Relaxed structures: P21/m TiS3(001) on Imma Zn2SnO4(010) [spinel (110)]

3 cells of TiS3(001) on 1 of Zn2SnO4(010), with [1-10] along [100]; the film is strained by +3.4% and −1.5% in the plane and −0.5% along its normal. The learned potential PET-MAD placed the film on the substrate, for up to three pairs of terminations. DFT then relaxed up to 6 Å on each side of the interface, with the rest of the substrate held and the rest of the film rigid, and the same atoms of each slab alone.

The interface (64 O, 54 S, 16 Sn, 18 Ti and 32 Zn atoms), relaxed in r2SCAN+rVV10:
184
Lattice="5.9844 0 0 0 8.6596 0 0 0 64" pbc="T T F"
O 1.538 4.571 7.514
O 4.448 4.571 7.512
O 1.453 8.418 7.513
O 4.529 8.416 7.514
Zn 4.489 6.494 7.749
Zn 1.496 6.496 7.751
Zn 2.992 0.754 7.944
Zn 0.001 3.574 7.944
Sn 0 0.033 8.904
Sn 2.994 4.294 8.904
O 5.983 2.065 9.09
O 2.991 2.263 9.09
O 2.993 6.356 9.062
O 0.001 6.633 9.063
O 1.391 0.06 10.551
O 4.593 0.06 10.55
Zn 1.496 2.165 10.604
Zn 4.488 2.165 10.604
O 1.601 4.268 10.55
O 4.385 4.269 10.552
Zn 0 5.482 10.638
Zn 2.993 7.506 10.637
O 5.983 2.042 12.03
O 2.991 2.287 12.031
Sn 0 0 12.11
Sn 2.992 4.33 12.11
O 2.992 6.368 12.216
O 0 6.622 12.216
Zn 2.992 1.222 13.669
Zn 0 3.108 13.669
O 1.593 4.335 13.669
O 4.391 4.335 13.669
Zn 1.496 6.495 13.669
Zn 4.488 6.495 13.669
O 1.399 8.654 13.669
O 4.585 8.654 13.669
O 2.992 6.368 15.123
O 0 6.622 15.123
Sn 0 0 15.228
Sn 2.992 4.33 15.228
O 0 2.038 15.334
O 2.992 2.292 15.334
O 1.399 0.006 16.787
O 4.585 0.006 16.787
Zn 1.496 2.165 16.787
Zn 4.488 2.165 16.787
O 1.593 4.324 16.787
O 4.391 4.324 16.787
Zn 0 5.552 16.787
Zn 2.992 7.438 16.787
O 0 2.038 18.241
O 2.992 2.292 18.241
Sn 0 0 18.346
Sn 2.992 4.33 18.346
O 2.992 6.368 18.451
O 0 6.622 18.451
Zn 2.992 1.222 19.905
Zn 0 3.108 19.905
O 1.593 4.335 19.905
O 4.391 4.335 19.905
Zn 1.496 6.495 19.905
Zn 4.488 6.495 19.905
O 1.399 8.654 19.905
O 4.585 8.654 19.905
O 2.992 6.368 21.358
O 0 6.622 21.358
Sn 0 0 21.464
Sn 2.992 4.33 21.464
O 0 2.038 21.57
O 2.992 2.292 21.57
O 1.399 0.006 23.023
O 4.585 0.006 23.023
Zn 1.496 2.165 23.023
Zn 4.488 2.165 23.023
O 1.593 4.324 23.023
O 4.391 4.324 23.023
Zn 0 5.552 23.023
Zn 2.992 7.438 23.023
O 0 2.038 24.476
O 2.992 2.292 24.476
Sn 0 0 24.582
Sn 2.992 4.33 24.582
O 2.992 6.368 24.688
O 0 6.622 24.688
O 1.403 0.027 26.13
O 4.587 0.027 26.133
O 1.595 4.3 26.134
O 4.395 4.301 26.129
Zn 1.497 6.493 26.134
Zn 4.491 6.494 26.136
Zn 2.995 1.248 26.169
Zn 0.003 3.08 26.17
O 2.995 6.298 27.535
O 0.005 6.688 27.542
Sn 0.006 0.082 27.671
Sn 2.999 4.245 27.67
O 0.008 2.092 27.901
O 2.997 2.235 27.904
Zn 0.023 5.557 29.134
Zn 2.984 7.433 29.123
O 1.593 4.35 29.223
O 4.438 4.345 29.202
O 1.417 8.636 29.218
O 4.561 8.635 29.208
Zn 1.507 2.16 29.482
Zn 4.496 2.164 29.464
Sn 3.033 4.644 30.689
Sn 5.961 8.338 30.692
O 3.055 6.551 30.845
O 5.982 1.639 30.851
O 3.011 2.687 30.867
O 0.048 6.435 30.869
S 3.389 0.616 33.527
S 5.401 3.516 33.499
S 3.026 5.176 33.523
S 5.079 8.148 33.468
S 1.075 2.354 33.557
S 1.411 6.405 33.615
Ti 5.228 1.512 34.99
Ti 1.212 4.35 35.024
Ti 3.246 7.244 35.017
S 1.241 0.04 35.924
S 3.229 2.924 35.927
S 5.22 5.81 35.924
S 4.239 0.038 36.744
S 0.226 2.92 36.771
S 2.243 5.809 36.766
Ti 2.234 1.479 37.676
Ti 4.229 4.366 37.676
Ti 0.239 7.253 37.676
S 4.055 2.327 39.149
S 0.065 5.214 39.149
S 2.06 8.1 39.149
S 0.42 0.636 39.161
S 2.415 3.523 39.161
S 4.41 6.41 39.161
S 4.138 0.099 42.204
S 2.497 1.291 42.228
S 0.148 2.985 42.204
S 4.492 4.178 42.228
S 2.143 5.872 42.204
S 0.502 7.064 42.228
Ti 4.32 2.133 43.696
Ti 0.33 5.02 43.696
Ti 2.325 7.906 43.696
S 0.329 0.693 44.615
S 2.323 3.58 44.615
S 4.318 6.466 44.615
S 3.32 0.69 45.447
S 5.315 3.577 45.447
S 1.325 6.463 45.447
Ti 1.324 2.137 46.367
Ti 3.319 5.024 46.367
Ti 5.314 7.91 46.367
S 1.151 0.098 47.84
S 3.146 2.985 47.84
S 5.141 5.872 47.84
S 5.496 1.294 47.852
S 1.506 4.181 47.852
S 3.501 7.067 47.852
S 3.229 0.756 50.895
S 1.588 1.949 50.919
S 5.223 3.643 50.895
S 3.583 4.835 50.919
S 1.234 6.53 50.895
S 5.578 7.722 50.919
Ti 3.41 2.791 52.387
Ti 5.405 5.678 52.387
Ti 1.416 8.564 52.387
S 5.407 1.349 53.31
S 1.417 4.236 53.31
S 3.412 7.122 53.31
S 2.412 1.347 54.124
S 4.407 4.234 54.124
S 0.417 7.12 54.124
Ti 0.416 2.797 55.049
Ti 2.411 5.684 55.049
Ti 4.405 8.57 55.049
S 0.24 0.765 56.524
S 4.576 1.943 56.517
S 2.235 3.652 56.524
S 0.586 4.829 56.517
S 4.23 6.538 56.524
S 2.581 7.716 56.517

The strained slab of P21/m TiS3(001) alone (54 S and 18 Ti atoms), relaxed in r2SCAN+rVV10:
72
Lattice="5.9844 0 0 0 8.6596 0 0 0 36" pbc="T T F"
S 3.41 0.597 6.501
S 1.099 2.338 6.492
S 5.405 3.483 6.5
S 3.094 5.224 6.491
S 1.416 6.37 6.5
S 5.088 8.111 6.491
Ti 5.25 1.465 7.974
Ti 1.26 4.351 7.974
Ti 3.255 7.238 7.974
S 1.259 0.022 8.895
S 3.254 2.908 8.895
S 5.249 5.795 8.895
S 4.254 0.021 9.726
S 0.264 2.907 9.726
S 2.259 5.794 9.726
Ti 2.257 1.463 10.645
Ti 4.252 4.35 10.645
Ti 0.263 7.236 10.645
S 0.444 0.62 12.13
S 4.079 2.311 12.117
S 2.439 3.507 12.13
S 0.089 5.197 12.117
S 4.434 6.393 12.13
S 2.084 8.084 12.117
S 4.162 0.082 15.173
S 2.521 1.275 15.197
S 0.172 2.969 15.173
S 4.516 4.161 15.197
S 2.167 5.855 15.173
S 0.526 7.048 15.197
Ti 4.343 2.117 16.665
Ti 0.354 5.003 16.665
Ti 2.349 7.89 16.665
S 0.352 0.677 17.584
S 2.347 3.563 17.584
S 4.342 6.45 17.584
S 3.344 0.674 18.416
S 5.339 3.56 18.416
S 1.349 6.447 18.416
Ti 1.348 2.121 19.336
Ti 3.343 5.008 19.336
Ti 5.338 7.894 19.336
S 1.175 0.082 20.808
S 5.519 1.278 20.821
S 3.169 2.969 20.808
S 1.53 4.165 20.821
S 5.164 5.855 20.808
S 3.525 7.051 20.821
S 3.252 0.74 23.864
S 1.612 1.933 23.888
S 5.247 3.627 23.864
S 3.607 4.819 23.888
S 1.258 6.513 23.864
S 5.601 7.706 23.888
Ti 3.434 2.775 25.355
Ti 5.429 5.661 25.355
Ti 1.439 8.548 25.355
S 5.43 1.333 26.279
S 1.441 4.22 26.279
S 3.435 7.106 26.279
S 2.436 1.331 27.093
S 4.431 4.217 27.093
S 0.441 7.104 27.093
Ti 0.44 2.781 28.017
Ti 2.434 5.667 28.017
Ti 4.429 8.554 28.017
S 0.264 0.749 29.493
S 4.599 1.926 29.486
S 2.259 3.635 29.493
S 0.61 4.813 29.486
S 4.253 6.522 29.493
S 2.605 7.699 29.486

The interface (64 O, 54 S, 16 Sn, 18 Ti and 32 Zn atoms), relaxed in r2SCAN+rVV10:
184
Lattice="5.9844 0 0 0 8.6596 0 0 0 64" pbc="T T F"
O 0.005 2.157 7.442
O 2.995 2.173 7.438
O 2.994 6.004 7.532
O 0.005 6.984 7.535
Sn 0.003 0.271 7.679
Sn 2.993 4.059 7.678
Zn 1.502 6.497 8.918
Zn 4.493 6.492 8.916
O 1.439 0.024 9.155
O 4.549 0.022 9.152
Zn 2.995 1.258 9.171
Zn 0.001 3.07 9.174
O 1.557 4.306 9.153
O 4.429 4.306 9.154
O 2.991 6.412 10.47
O 5.983 6.577 10.47
Sn 2.993 4.396 10.694
Sn 0 8.593 10.694
O 0 1.984 10.809
O 2.993 2.345 10.806
Zn 1.499 2.163 12.224
Zn 4.491 2.166 12.225
O 1.59 4.351 12.234
O 4.395 4.352 12.235
Zn 0.001 5.582 12.194
Zn 2.993 7.408 12.194
O 1.402 8.638 12.234
O 4.583 8.639 12.234
O 0 2.038 13.677
O 2.992 2.292 13.677
Sn 0 0 13.782
Sn 2.992 4.33 13.782
O 2.992 6.368 13.888
O 0 6.622 13.888
Zn 2.992 1.222 15.341
Zn 0 3.108 15.341
O 1.593 4.335 15.341
O 4.391 4.335 15.341
Zn 1.496 6.495 15.341
Zn 4.488 6.495 15.341
O 1.399 8.654 15.341
O 4.585 8.654 15.341
O 2.992 6.368 16.795
O 0 6.622 16.795
Sn 0 0 16.9
Sn 2.992 4.33 16.9
O 0 2.038 17.006
O 2.992 2.292 17.006
O 1.399 0.006 18.459
O 4.585 0.006 18.459
Zn 1.496 2.165 18.459
Zn 4.488 2.165 18.459
O 1.593 4.324 18.459
O 4.391 4.324 18.459
Zn 0 5.552 18.459
Zn 2.992 7.438 18.459
O 0 2.038 19.913
O 2.992 2.292 19.913
Sn 0 0 20.018
Sn 2.992 4.33 20.018
O 2.992 6.368 20.124
O 0 6.622 20.124
Zn 2.992 1.222 21.577
Zn 0 3.108 21.577
O 1.593 4.335 21.577
O 4.391 4.335 21.577
Zn 1.496 6.495 21.577
Zn 4.488 6.495 21.577
O 1.399 8.654 21.577
O 4.585 8.654 21.577
O 2.992 6.368 23.031
O 0 6.622 23.031
Sn 0 0 23.136
Sn 2.992 4.33 23.136
O 0 2.038 23.242
O 2.992 2.292 23.242
O 1.399 0.006 24.695
O 4.585 0.006 24.695
Zn 1.496 2.165 24.695
Zn 4.488 2.165 24.695
O 1.593 4.324 24.695
O 4.391 4.324 24.695
Zn 0 5.552 24.695
Zn 2.992 7.438 24.695
O 5.983 2.034 26.131
O 2.992 2.299 26.13
Sn 0.001 -0.001 26.263
Sn 2.992 4.333 26.262
O 2.993 6.372 26.343
O 0.004 6.62 26.344
Zn 2.994 1.165 27.725
Zn 0.003 3.173 27.726
O 1.61 4.382 27.82
O 4.391 4.389 27.806
Zn 1.499 6.497 27.773
Zn 4.495 6.492 27.765
O 1.39 8.612 27.811
O 4.591 8.603 27.817
O 5.971 2.039 29.318
O 3.031 2.299 29.318
O 2.995 6.389 29.273
O 0.005 6.609 29.285
Sn 3.018 4.361 29.449
Sn 5.978 8.638 29.448
Zn 3.029 7.883 30.44
Zn 0.03 5.142 30.498
Zn 1.507 2.166 30.592
Zn 4.503 2.18 30.686
O 1.481 0.237 30.785
O 1.557 4.084 30.823
O 4.462 4.134 30.84
O 4.558 0.231 30.875
S 4.224 2.591 33.521
S 0.269 5.54 33.488
S 0.626 0.94 33.623
S 4.58 6.691 33.617
S 2.265 8.402 33.618
S 2.609 3.817 33.678
Ti 2.448 1.76 35.089
Ti 4.459 4.643 35.057
Ti 0.449 7.551 35.065
S 4.445 0.323 35.992
S 0.453 3.209 35.986
S 2.447 6.094 35.986
S 1.447 0.315 36.832
S 3.463 3.211 36.823
S 5.447 6.09 36.806
Ti 5.442 1.763 37.739
Ti 1.453 4.65 37.739
Ti 3.447 7.536 37.739
S 3.629 0.92 39.224
S 1.279 2.611 39.211
S 5.624 3.807 39.224
S 3.274 5.497 39.211
S 1.634 6.693 39.224
S 5.269 8.384 39.211
S 1.362 0.382 42.266
S 5.706 1.575 42.29
S 3.357 3.269 42.266
S 1.716 4.461 42.29
S 5.352 6.155 42.266
S 3.711 7.348 42.29
Ti 1.544 2.417 43.758
Ti 3.539 5.303 43.758
Ti 5.534 8.19 43.758
S 3.537 0.977 44.678
S 5.532 3.863 44.678
S 1.542 6.75 44.678
S 0.544 0.974 45.509
S 2.539 3.861 45.509
S 4.534 6.747 45.509
Ti 4.533 2.421 46.43
Ti 0.543 5.308 46.43
Ti 2.538 8.194 46.43
S 4.359 0.382 47.902
S 2.72 1.578 47.915
S 0.37 3.269 47.902
S 4.715 4.465 47.915
S 2.365 6.155 47.902
S 0.725 7.351 47.915
S 0.453 1.04 50.957
S 4.796 2.233 50.981
S 2.448 3.927 50.957
S 0.807 5.119 50.981
S 4.442 6.813 50.957
S 2.802 8.006 50.981
Ti 4.624 0.188 52.449
Ti 0.635 3.075 52.449
Ti 2.629 5.961 52.449
S 2.631 1.633 53.373
S 4.625 4.52 53.373
S 0.636 7.406 53.373
S 5.621 1.631 54.186
S 1.631 4.517 54.186
S 3.626 7.404 54.186
Ti 1.629 0.194 55.111
Ti 3.624 3.081 55.111
Ti 5.619 5.967 55.111
S 3.449 1.049 56.587
S 1.8 2.227 56.58
S 5.444 3.936 56.587
S 3.795 5.113 56.58
S 1.454 6.822 56.587
S 5.79 8 56.58
